Relaxed structures from a DFT study of atomic F adsorbed on graphite(0001)

They can include metastable forms and reference structures, such as a clean host or a free molecule. Learned potentials proposed many of the starting structures, and made any amorphous part.

A slab (C150F), relaxed in r2SCAN+rVV10 with the first 100 atoms held:
151
Lattice="12.2736 0 0 -6.1368 10.6293 0 0 0 24" pbc="T T F"
C 0 0 5
C 2.455 0 5
C 4.909 0 5
C 7.364 0 5
C 9.819 0 5
C 0 1.417 5
C 2.455 1.417 5
C 4.909 1.417 5
C 7.364 1.417 5
C 9.819 1.417 5
C -1.227 2.126 5
C 1.227 2.126 5
C 3.682 2.126 5
C 6.137 2.126 5
C 8.591 2.126 5
C -1.227 3.543 5
C 1.227 3.543 5
C 3.682 3.543 5
C 6.137 3.543 5
C 8.591 3.543 5
C -2.455 4.252 5
C 0 4.252 5
C 2.455 4.252 5
C 4.909 4.252 5
C 7.364 4.252 5
C -2.455 5.669 5
C 0 5.669 5
C 2.455 5.669 5
C 4.909 5.669 5
C 7.364 5.669 5
C -3.682 6.378 5
C -1.227 6.378 5
C 1.227 6.378 5
C 3.682 6.378 5
C 6.137 6.378 5
C -3.682 7.795 5
C -1.227 7.795 5
C 1.227 7.795 5
C 3.682 7.795 5
C 6.137 7.795 5
C -4.909 8.503 5
C -2.455 8.503 5
C 0 8.503 5
C 2.455 8.503 5
C 4.909 8.503 5
C -4.909 9.921 5
C -2.455 9.921 5
C 0 9.921 5
C 2.455 9.921 5
C 4.909 9.921 5
C 0 0 8.342
C 2.455 0 8.342
C 4.909 0 8.342
C 7.364 0 8.342
C 9.819 0 8.342
C 1.227 0.709 8.342
C 3.682 0.709 8.342
C 6.137 0.709 8.342
C 8.591 0.709 8.342
C 11.046 0.709 8.342
C -1.227 2.126 8.342
C 1.227 2.126 8.342
C 3.682 2.126 8.342
C 6.137 2.126 8.342
C 8.591 2.126 8.342
C 0 2.834 8.342
C 2.455 2.834 8.342
C 4.909 2.834 8.342
C 7.364 2.834 8.342
C 9.819 2.834 8.342
C -2.455 4.252 8.342
C 0 4.252 8.342
C 2.455 4.252 8.342
C 4.909 4.252 8.342
C 7.364 4.252 8.342
C -1.227 4.96 8.342
C 1.227 4.96 8.342
C 3.682 4.96 8.342
C 6.137 4.96 8.342
C 8.591 4.96 8.342
C -3.682 6.378 8.342
C -1.227 6.378 8.342
C 1.227 6.378 8.342
C 3.682 6.378 8.342
C 6.137 6.378 8.342
C -2.455 7.086 8.342
C 0 7.086 8.342
C 2.455 7.086 8.342
C 4.909 7.086 8.342
C 7.364 7.086 8.342
C -4.909 8.503 8.342
C -2.455 8.503 8.342
C 0 8.503 8.342
C 2.455 8.503 8.342
C 4.909 8.503 8.342
C -3.682 9.212 8.342
C -1.227 9.212 8.342
C 1.227 9.212 8.342
C 3.682 9.212 8.342
C 6.137 9.212 8.342
C 7.364 0 11.694
C 0.006 1.416 11.741
C 2.447 1.415 11.741
C 4.902 1.421 11.709
C 7.364 1.418 11.691
C 9.825 1.421 11.708
C 3.684 2.125 11.745
C 6.137 2.128 11.692
C 8.59 2.128 11.692
C 11.044 2.124 11.744
C -1.226 3.55 11.741
C 3.68 3.55 11.741
C 6.137 3.543 11.68
C 8.59 3.543 11.679
C -2.456 4.254 11.687
C 4.91 4.254 11.687
C 7.364 4.252 11.67
C -2.456 5.669 11.678
C -0.005 5.664 11.741
C 2.459 5.664 11.741
C 4.909 5.669 11.677
C 7.364 5.67 11.664
C -1.23 6.377 11.687
C 1.227 6.38 11.744
C 3.684 6.377 11.687
C 6.138 6.379 11.665
C 8.589 6.379 11.665
C -3.684 7.794 11.664
C -1.228 7.796 11.679
C 1.227 7.787 11.708
C 3.682 7.796 11.679
C 6.137 7.794 11.664
C -2.455 8.503 11.67
C -0.003 8.503 11.692
C 2.456 8.503 11.692
C 4.909 8.503 11.669
C 7.364 8.501 11.665
C -4.91 9.92 11.677
C -2.455 9.92 11.679
C -0.002 9.92 11.691
C 2.455 9.92 11.691
C 4.909 9.92 11.679
C -6.136 10.627 11.686
C -3.684 10.627 11.686
C -1.23 10.628 11.692
C 3.683 10.628 11.692
C 1.227 2.104 11.803
C -0.02 4.263 11.804
C 2.473 4.263 11.803
C 1.227 3.543 12.129
F 1.227 3.543 13.652
